Relaxed structures from a DFT study of a free-standing (001) film of 6 cation layers cut from tetragonal (P42/nmc) HfO2; indexed on a 3.6 × 3.6 × 5.2 Å cell, with 3 H2O taken up on each face per 25 Å² cell

They can include metastable forms, forms that only their symmetry keeps from distorting, and reference structures, such as a clean host or a free molecule. Many lattices were held, and may come from another functional. Learned potentials proposed many of the starting structures, and made any amorphous part.

A film (12 H, 12 Hf and 30 O atoms), relaxed in r2SCAN+rVV10:
54
Lattice="5.0421 0 0 0 5.0421 0 0 0 34.3" pbc="T T F"
H 4.454 2.528 7.012
O 3.572 2.353 7.354
H 3.601 1.401 7.711
H 3.235 4.442 7.866
O 3.495 0.072 8.509
H 1.583 1.733 8.704
H 3.489 2.824 9.006
H 0.221 4.354 9.008
O 1.247 1.215 9.441
O 0.89 3.74 9.366
O 3.421 2.935 9.985
Hf 2.519 4.866 10.37
Hf 0.213 2.391 10.847
O 4.214 0.533 11.251
O 1.609 3.647 11.856
O 1.505 1.114 12.046
O 4.234 3.108 12.508
Hf 0.163 4.903 13.06
Hf 2.52 2.399 13.393
O 3.566 0.641 13.944
O 1.173 3.679 14.428
O 1.216 1.161 14.746
O 3.571 3.222 15.008
Hf 2.613 4.902 15.722
Hf 0.181 2.508 15.99
O 4.068 0.942 16.608
O 1.346 3.858 17.044
O 3.887 3.619 17.406
O 1.44 1.34 17.49
Hf 4.998 0.038 18.308
Hf 2.475 2.726 18.619
O 4.16 1.643 19.222
O 1.207 4.057 19.652
O 3.719 4.065 19.911
O 1.68 1.645 20.313
Hf 4.962 2.689 20.904
Hf 2.456 0.01 21.254
O 4.257 0.991 21.79
O 1.197 3.693 22.273
O 3.707 3.611 22.454
O 1.785 1.001 23.046
Hf 4.964 5 23.457
Hf 2.485 2.701 23.935
O 4.421 1.796 24.316
O 1.099 3.98 24.87
O 3.616 4.326 24.94
H 4.53 1.726 25.295
H 3.002 4.996 25.297
H 0.58 3.644 25.606
O 2.238 1.721 25.793
H 2.911 1.979 26.436
H 0.906 1.613 26.593
O 4.997 1.64 26.951
H 4.822 0.756 27.288

A film (12 H, 12 Hf and 30 O atoms), relaxed in r2SCAN+rVV10:
54
Lattice="5.0421 0 0 0 5.0421 0 0 0 34.6" pbc="T T F"
H 1.567 4.91 7.011
O 1.503 3.968 7.202
H 0.581 3.826 7.593
H 3.691 3.301 7.817
O 4.355 3.479 8.493
H 1.964 3.763 8.718
H 3.474 0.398 8.986
O 2.82 1.021 9.343
H 0.868 1.93 9.266
O 2.044 3.576 9.698
O 0.357 1.462 9.94
Hf 3.772 2.705 10.394
Hf 1.627 0.159 10.938
O 4.961 4.091 11.253
O 3.157 1.325 11.905
O 2.646 3.78 12.171
O 0.781 0.984 12.685
Hf 4.216 4.837 13.113
Hf 2.036 2.312 13.554
O 0.406 3.485 13.939
O 3.586 1.225 14.539
O 3.096 3.798 14.798
O 1.228 1.547 15.364
Hf 4.653 2.725 15.769
Hf 2.467 0.203 16.205
O 0.843 4.074 16.602
O 4.022 1.284 17.184
O 3.531 3.753 17.445
O 1.668 0.962 18.027
Hf 0.044 4.833 18.423
Hf 2.9 2.312 18.86
O 1.282 3.489 19.263
O 4.457 1.238 19.831
O 3.966 3.812 20.09
O 2.106 1.553 20.69
Hf 0.474 2.725 21.074
Hf 3.336 0.2 21.516
O 1.728 4.056 21.94
O 4.906 1.258 22.461
O 4.395 3.712 22.723
O 2.592 0.944 23.377
Hf 0.884 4.877 23.691
Hf 3.782 2.33 24.235
O 2.15 3.567 24.684
O 0.469 1.46 24.936
H 1.629 3.079 25.338
O 4.728 4.016 25.285
H 4.073 4.639 25.641
H 0.545 1.261 25.914
O 3.196 1.546 26.13
H 3.855 1.726 26.811
H 1.928 1.175 27.034
O 1.008 1.025 27.424
H 0.943 0.079 27.589

A film (12 H, 12 Hf and 30 O atoms), relaxed in r2SCAN+rVV10:
54
Lattice="5.0421 0 0 0 5.0421 0 0 0 34.8" pbc="T T F"
H 1.574 4.988 7.003
O 1.512 4.043 7.174
H 0.593 3.891 7.565
H 3.712 3.336 7.789
O 4.368 3.52 8.471
H 1.979 3.808 8.682
H 3.498 0.42 8.961
O 2.846 1.045 9.32
H 0.91 2.012 9.289
O 2.052 3.603 9.659
O 0.381 1.506 9.924
Hf 3.783 2.734 10.365
Hf 1.64 0.184 10.91
O 4.972 4.123 11.219
O 3.173 1.35 11.879
O 2.66 3.801 12.136
O 0.803 0.998 12.668
Hf 4.229 4.862 13.083
Hf 2.052 2.337 13.526
O 0.414 3.501 13.902
O 3.604 1.25 14.512
O 3.107 3.826 14.766
O 1.25 1.584 15.346
Hf 4.666 2.751 15.738
Hf 2.483 0.229 16.178
O 0.849 4.112 16.562
O 4.04 1.312 17.158
O 3.541 3.776 17.41
O 1.692 0.974 18.01
Hf 0.055 4.859 18.39
Hf 2.916 2.339 18.832
O 1.283 3.497 19.215
O 4.478 1.263 19.811
O 3.975 3.843 20.05
O 2.135 1.603 20.676
Hf 0.486 2.755 21.039
Hf 3.358 0.23 21.487
O 1.721 4.122 21.872
O 4.925 1.296 22.46
O 4.411 3.734 22.673
O 2.61 0.958 23.35
Hf 0.909 4.904 23.653
Hf 3.804 2.356 24.214
O 2.101 3.488 24.585
H 1.48 2.802 24.943
O 0.531 1.5 24.955
O 4.672 4.088 25.195
H 4.026 4.7 25.589
H 0.535 1.297 25.932
O 3.305 1.507 26.082
H 2.462 1.633 26.528
H 4.491 1.334 27.236
O 0.393 1.194 27.542
H 0.441 0.267 27.797

A film (12 H, 12 Hf and 30 O atoms), relaxed in r2SCAN+rVV10:
54
Lattice="5.0421 0 0 0 5.0421 0 0 0 35" pbc="T T F"
H 2.093 4.834 6.998
O 2.139 3.904 7.24
H 3.082 3.757 7.545
H 0.068 3.446 8.257
O 4.266 3.568 8.702
H 1.995 3.782 8.849
H 3.546 0.371 9.196
O 2.899 0.984 9.589
H 1.048 2.274 9.843
O 1.996 3.573 9.825
O 0.429 1.587 10.203
Hf 3.765 2.716 10.569
Hf 1.619 0.167 11.13
O 4.958 4.115 11.432
O 3.161 1.336 12.111
O 2.645 3.772 12.321
O 0.811 0.943 12.916
Hf 4.212 4.838 13.296
Hf 2.044 2.314 13.745
O 0.389 3.46 14.103
O 3.597 1.224 14.734
O 3.091 3.807 14.97
O 1.251 1.577 15.575
Hf 4.653 2.727 15.95
Hf 2.474 0.207 16.394
O 0.83 4.101 16.764
O 4.033 1.29 17.376
O 3.528 3.751 17.62
O 1.689 0.939 18.232
Hf 0.045 4.833 18.602
Hf 2.908 2.313 19.047
O 1.268 3.463 19.421
O 4.47 1.233 20.027
O 3.964 3.816 20.262
O 2.129 1.581 20.893
Hf 0.475 2.726 21.252
Hf 3.348 0.202 21.701
O 1.708 4.097 22.08
O 4.916 1.268 22.676
O 4.4 3.704 22.886
O 2.602 0.925 23.565
Hf 0.9 4.873 23.867
Hf 3.796 2.323 24.428
O 2.09 3.452 24.793
O 0.522 1.466 25.172
H 1.47 2.765 25.153
O 4.662 4.055 25.408
H 4.015 4.668 25.801
H 0.524 1.259 26.148
O 3.295 1.472 26.295
H 2.452 1.595 26.74
H 4.479 1.286 27.452
O 0.38 1.141 27.757
H 0.427 0.211 28.002

A film (12 H, 12 Hf and 30 O atoms), relaxed in r2SCAN+rVV10:
54
Lattice="5.0421 0 0 0 5.0421 0 0 0 35.2" pbc="T T F"
H 2.004 2.542 7.017
O 2.115 3.44 7.346
H 3.061 3.467 7.683
H 0.094 3.627 8.376
O 4.273 3.563 8.797
H 1.971 3.575 9.017
H 3.425 0.383 9.234
H 0.868 1.76 9.452
O 2.796 1.016 9.623
O 2.039 3.547 10
O 0.329 1.412 10.172
Hf 3.797 2.697 10.665
Hf 1.629 0.156 11.224
O 4.986 4.056 11.572
O 3.162 1.326 12.182
O 2.656 3.791 12.455
O 0.768 1.017 12.935
Hf 4.227 4.839 13.397
Hf 2.04 2.317 13.83
O 0.431 3.513 14.245
O 3.586 1.232 14.817
O 3.109 3.798 15.082
O 1.218 1.526 15.623
Hf 4.663 2.725 16.053
Hf 2.47 0.205 16.484
O 0.866 4.053 16.904
O 4.023 1.282 17.462
O 3.543 3.757 17.73
O 1.658 0.985 18.288
Hf 0.054 4.834 18.708
Hf 2.902 2.313 19.14
O 1.305 3.513 19.57
O 4.457 1.241 20.111
O 3.979 3.807 20.376
O 2.092 1.527 20.949
Hf 0.483 2.723 21.363
Hf 3.339 0.2 21.795
O 1.756 4.022 22.258
O 4.91 1.249 22.738
O 4.404 3.714 23.011
O 2.58 0.984 23.62
Hf 0.895 4.883 23.969
Hf 3.769 2.342 24.528
O 2.194 3.627 25.02
O 0.485 1.492 25.194
O 4.769 4.024 25.569
H 1.655 3.277 25.739
H 4.14 4.656 25.958
H 0.551 1.463 26.177
O 3.292 1.476 26.396
H 2.429 1.411 26.815
H 4.503 1.569 27.511
O 0.407 1.593 27.849
H 0.52 2.489 28.183

A film (12 H, 12 Hf and 30 O atoms), relaxed in r2SCAN+rVV10:
54
Lattice="5.0421 0 0 0 5.0421 0 0 0 34.4" pbc="T T F"
H 4.91 1.833 6.982
O 3.971 1.754 7.179
H 3.845 0.829 7.567
H 3.361 3.922 7.794
O 3.522 4.596 8.465
H 3.771 2.199 8.71
H 0.443 3.702 8.953
H 1.879 1.055 9.136
O 1.064 3.043 9.302
O 3.608 2.289 9.691
O 1.464 0.569 9.86
Hf 2.743 4.025 10.364
Hf 0.212 1.861 10.903
O 4.109 0.171 11.253
O 1.38 3.376 11.868
O 3.852 2.884 12.159
O 1.096 0.968 12.59
Hf 4.895 4.457 13.09
Hf 2.366 2.252 13.512
O 3.598 0.673 13.971
O 1.282 3.785 14.499
O 3.836 3.338 14.781
O 1.505 1.382 15.237
Hf 2.76 4.888 15.753
Hf 0.252 2.666 16.158
O 4.01 1.153 16.679
O 1.317 4.173 17.143
O 3.813 3.803 17.396
O 1.222 1.701 17.839
Hf 4.873 0.296 18.412
Hf 2.387 3.03 18.775
O 4.03 1.904 19.358
O 1.105 4.376 19.78
O 3.625 4.36 19.991
O 1.608 1.991 20.511
Hf 4.869 2.981 21.025
Hf 2.364 0.318 21.377
O 4.175 1.28 21.91
O 1.101 3.995 22.4
O 3.611 3.908 22.559
O 1.702 1.287 23.18
Hf 4.874 0.252 23.58
Hf 2.391 3 24.051
O 4.332 2.097 24.428
O 1.007 4.275 24.997
O 3.521 4.623 25.054
H 2.909 0.252 25.41
H 4.442 2.034 25.406
H 0.493 3.938 25.736
O 2.153 2.018 25.91
H 2.825 2.285 26.551
H 0.822 1.92 26.708
O 4.913 1.956 27.067
H 4.735 1.079 27.418
